Relaxed crystal structures

SrLaFeSnO6 (P21), relaxed in r2SCAN+U:
{"group": "P2_1", "cell": {"a": 5.646, "b": 5.668, "c": 8.008, "beta": 89.9}, "sites": [["La", "2a", 0.7465, 0.04, -0.0004], ["Sr", "2a", 0.7587, 0.9799, 0.5003], ["Fe", "2a", 0.7529, 0.5081, 0.7453], ["Sn", "2a", 0.2498, 0.0081, 0.7465], ["O", "2a", 0.8248, 0.4916, 0.9989], ["O", "2a", 0.6816, 0.5226, 0.5029], ["O", "2a", 0.4702, 0.2904, 0.7979], ["O", "2a", 0.0362, 0.7171, 0.7228], ["O", "2a", 0.5332, 0.7874, 0.7979], ["O", "2a", 0.9595, 0.2215, 0.7227]]}
